Relaxed structures: RaWF6

One point defect at a time was put into RaWF6: F interstitial; Li interstitial. The perfect cell has 24 atoms. Its lattice was held, and the atoms relaxed.

RaWF6 (R-3m), relaxed in r2SCAN+SOC:
{"group": "R-3m", "cell": {"a": 7.821, "c": 7.113}, "sites": [["F", "18h", 0.0854, 0.5427, 0.3082], ["Ra", "3a", 0, 0, 0], ["W", "3b", 0, 0, 0.5]]}

A neutral F interstitial in RaWF6 (R-3m), 24-atom cell, relaxed in r2SCAN:
25
Lattice="0 0 -7.0447 3.927 -6.8018 0 -7.8541 0 0" pbc="T T T"
Ra 0 -0.253 -6.874
F -3.927 -4.197 -6.55
W -3.927 -2.399 -6.008
F -3.927 -0.642 -5.15
F -5.579 -2.856 -5.041
F -2.276 -2.856 -5.041
Ra 0 -4.582 -4.76
F -2.341 -6.253 -4.594
F 2.341 -6.253 -4.594
F 0 -1.346 -4.319
F -3.927 -4.574 -3.944
W -3.927 -6.429 -3.402
Ra -3.927 -2.143 -2.548
F 0 -6.185 -2.366
F -6.512 -0.57 -2.339
F -1.342 -0.57 -2.339
F -1.43 -3.666 -2.212
F 1.43 -3.666 -2.212
F -3.927 -5.282 -1.826
W 0 -4.57 -1.239
F -1.433 -5.425 -0.273
F 1.433 -5.425 -0.273
F 0 -2.963 -0.1
F -5.287 -1.52 -0.081
F -2.567 -1.52 -0.081

A neutral F interstitial in RaWF6 (R-3m), 24-atom cell, relaxed in PBEsol (doubtful: it relaxed to a cell whose proportions differ from the given one's by over 8%):
25
Lattice="0 0 -7.4469 3.809 -6.5974 0 -7.6181 0 0" pbc="T T T"
F -3.809 -3.782 -7.353
F 0 -2.909 -7.421
Ra 0 -0.157 -7.276
W -3.809 -2.161 -6.328
F -5.308 -2.764 -5.243
F -2.31 -2.764 -5.243
F -3.809 -0.563 -5.237
F -2.343 -6.068 -4.97
F 2.343 -6.068 -4.97
Ra 0 -4.366 -4.962
F 0 -1.435 -4.633
F -3.809 -4.44 -4.062
W -3.809 -6.339 -3.652
Ra -3.809 -2.147 -2.602
F -6.276 -0.696 -2.588
F -1.342 -0.696 -2.588
F 0 -5.915 -2.524
F -1.351 -3.632 -2.424
F 1.351 -3.632 -2.424
F -3.809 -5.306 -1.973
W 0 -4.421 -1.245
F -1.335 -5.192 -0.061
F 1.335 -5.192 -0.061
F -5.156 -1.454 -0.118
F -2.462 -1.454 -0.118

A neutral F interstitial in RaWF6 (R-3m), 24-atom cell, relaxed in r2SCAN+SOC:
25
Lattice="0 0 -7.1127 3.9106 -6.7734 0 -7.8212 0 0" pbc="T T T"
Ra 0 -0.264 -6.941
F -3.911 -4.194 -6.594
W -3.911 -2.392 -6.05
F -3.911 -0.626 -5.201
F -5.555 -2.845 -5.078
F -2.266 -2.845 -5.078
Ra 0 -4.567 -4.821
F -2.361 -6.197 -4.668
F 2.361 -6.197 -4.668
F 0 -1.334 -4.35
F -3.911 -4.53 -3.937
W -3.911 -6.395 -3.432
Ra -3.911 -2.117 -2.561
F 0 -6.135 -2.443
F -6.484 -0.569 -2.365
F -1.337 -0.569 -2.365
F -1.416 -3.661 -2.271
F 1.416 -3.661 -2.271
F -3.911 -5.281 -1.823
W 0 -4.549 -1.263
F -1.406 -5.402 -0.251
F 1.406 -5.402 -0.251
F 0 -2.972 -0.076
F -5.269 -1.54 -0.082
F -2.552 -1.54 -0.082

A neutral Li interstitial in RaWF6 (R-3m), 24-atom cell, relaxed in r2SCAN:
25
Lattice="0 0 -7.0447 3.927 -6.8018 0 -7.8541 0 0" pbc="T T T"
F -3.927 -3.95 -6.664
F -5.544 -1.472 -6.679
F -2.31 -1.472 -6.679
W -3.927 -2.092 -5.815
F -3.927 -0.3 -5.092
F -2.629 -5.928 -4.669
F 2.629 -5.928 -4.669
Ra 0 -4.552 -4.688
Li -3.927 -4.537 -4.664
F -5.233 -3.155 -4.7
F -2.621 -3.155 -4.7
F 0 -2.016 -4.183
W 0 -0.198 -3.55
F -3.927 -5.129 -2.709
F -6.223 -0.777 -2.681
F -1.631 -0.777 -2.681
F 0 -6.195 -2.179
Ra -3.927 -2.265 -2.187
F -1.498 -3.648 -2.07
F 1.498 -3.648 -2.07
W 0 -4.514 -1.156
F -1.468 -5.419 -0.219
F 1.468 -5.419 -0.219
F 0 -2.827 -0.15
Ra -3.927 -6.765 -0.139

A neutral Li interstitial in RaWF6 (R-3m), 24-atom cell, relaxed in PBEsol (doubtful: it relaxed to a cell whose proportions differ from the given one's by over 8%):
25
Lattice="0 0 -7.4469 3.809 -6.5974 0 -7.6181 0 0" pbc="T T T"
F 0 -2.843 -7.41
F -5.109 -1.282 -7.441
F -2.509 -1.282 -7.441
F -3.809 -3.689 -7.347
W -3.809 -2.103 -6.183
F -2.555 -5.825 -5.035
F 2.555 -5.825 -5.035
Ra 0 -4.453 -4.97
F -5.076 -3.041 -4.888
F -2.542 -3.041 -4.888
F 0 -1.722 -4.903
F -3.809 -0.621 -4.908
Li -3.809 -4.4 -4.718
W 0 -0.181 -3.726
F -3.809 -5.027 -2.8
F 0 -5.896 -2.501
F -1.379 -3.651 -2.431
F 1.379 -3.651 -2.431
Ra -3.809 -2.041 -2.357
F -6.327 -0.879 -2.38
F -1.291 -0.879 -2.38
W 0 -4.363 -1.234
Ra 0 -0.066 -0.054
F -1.369 -5.097 -0.031
F 1.369 -5.097 -0.031

A neutral Li interstitial in RaWF6 (R-3m), 24-atom cell, relaxed in r2SCAN+SOC:
25
Lattice="0 0 -7.1127 3.9106 -6.7734 0 -7.8212 0 0" pbc="T T T"
F -5.474 -1.427 -6.826
F -2.347 -1.427 -6.826
F -3.911 -3.965 -6.722
W -3.911 -2.119 -5.884
F -3.911 -0.381 -4.997
F -5.241 -3.134 -4.752
F -2.58 -3.134 -4.752
F -2.586 -5.924 -4.718
F 2.586 -5.924 -4.718
Li -3.911 -4.521 -4.712
Ra 0 -4.539 -4.731
F 0 -1.939 -4.353
W 0 -0.161 -3.573
F -3.911 -5.068 -2.764
F -6.247 -0.803 -2.619
F -1.575 -0.803 -2.619
F 0 -6.159 -2.221
Ra -3.911 -2.217 -2.214
F -1.481 -3.629 -2.111
F 1.481 -3.629 -2.111
W 0 -4.495 -1.164
F -1.463 -5.385 -0.2
F 1.463 -5.385 -0.2
F 0 -2.831 -0.114
Ra 0 -0.009 -0.136
